Relaxed structures: Fm-3m Ag(100) on Im-3m W(100)

5 cells of Ag(100) on 4 of W(100), with [031] along [001]; the film is strained by −2.1% and −2.1% in the plane and +2.9% along its normal. The learned potential PET-MAD placed the film on the substrate, for up to three pairs of terminations. DFT then relaxed up to 6 Å on each side of the interface, with the rest of the substrate held and the rest of the film rigid, and the same atoms of each slab alone.

The interface (Ag30W32), relaxed in r2SCAN+rVV10:
62
Lattice="6.3177 0 0 0 6.3177 0 0 0 38.4" pbc="T T F"
W 1.586 1.579 7.381
W 4.745 1.579 7.381
W 1.586 4.738 7.381
W 4.745 4.738 7.381
W 0.002 0.001 8.776
W 3.161 0.001 8.776
W 0.002 3.159 8.776
W 3.161 3.159 8.776
W 1.58 1.579 10.427
W 4.739 1.579 10.427
W 1.58 4.738 10.427
W 4.739 4.738 10.427
W 0 0 11.97
W 3.159 0 11.97
W 0 3.159 11.97
W 3.159 3.159 11.97
W 1.58 1.581 13.56
W 4.739 1.581 13.582
W 1.579 4.738 13.56
W 4.74 4.739 13.561
W 3.176 0.005 15.113
W 6.312 0.016 15.121
W 3.164 3.139 15.12
W 6.297 3.157 15.127
W 1.589 4.73 16.645
W 1.58 1.577 16.697
W 4.729 4.749 16.705
W 4.742 1.582 16.849
W 2.917 3.12 18.228
W 3.132 6.133 18.218
W 0.272 6.277 18.249
W 6.316 3.457 18.253
Ag 4.782 1.585 19.963
Ag 3.561 4.214 20.638
Ag 2.192 0.38 20.691
Ag 1.065 2.846 20.675
Ag 6.028 5.337 20.716
Ag 0.329 0.984 22.721
Ag 2.935 2.243 22.703
Ag 5.413 3.462 22.709
Ag 1.638 4.764 22.739
Ag 4.156 6.068 22.712
Ag 2.256 0.348 24.806
Ag 4.787 1.608 24.838
Ag 1.003 2.869 24.806
Ag 3.529 4.139 24.808
Ag 6.05 5.392 24.804
Ag 0.365 0.975 26.909
Ag 2.893 2.239 26.909
Ag 5.42 3.502 26.909
Ag 1.629 4.766 26.909
Ag 4.156 6.029 26.909
Ag 2.256 0.34 29.016
Ag 4.783 1.603 29.016
Ag 0.992 2.867 29.016
Ag 3.519 4.13 29.016
Ag 6.046 5.394 29.016
Ag 0.359 0.972 31.087
Ag 2.886 2.236 31.087
Ag 5.413 3.499 31.087
Ag 1.623 4.763 31.087
Ag 4.15 6.026 31.087

The strained slab of Fm-3m Ag(100) alone (Ag30), relaxed in r2SCAN+rVV10:
30
Lattice="6.3177 0 0 0 6.3177 0 0 0 24" pbc="T T F"
Ag 2.236 0.289 6.772
Ag 4.763 1.553 6.772
Ag 0.973 2.816 6.772
Ag 3.5 4.08 6.772
Ag 6.027 5.343 6.772
Ag 0.342 0.921 8.844
Ag 2.869 2.184 8.844
Ag 5.396 3.448 8.844
Ag 1.606 4.711 8.844
Ag 4.133 5.975 8.844
Ag 2.24 0.29 10.95
Ag 4.767 1.553 10.95
Ag 0.976 2.817 10.95
Ag 3.503 4.08 10.95
Ag 6.03 5.344 10.95
Ag 0.346 0.922 13.05
Ag 2.873 2.186 13.05
Ag 5.4 3.449 13.05
Ag 1.61 4.713 13.05
Ag 4.137 5.976 13.05
Ag 2.236 0.286 15.157
Ag 4.763 1.55 15.157
Ag 0.973 2.813 15.157
Ag 3.5 4.077 15.157
Ag 6.027 5.341 15.157
Ag 0.34 0.919 17.228
Ag 2.867 2.182 17.228
Ag 5.394 3.446 17.228
Ag 1.603 4.709 17.228
Ag 4.13 5.973 17.228
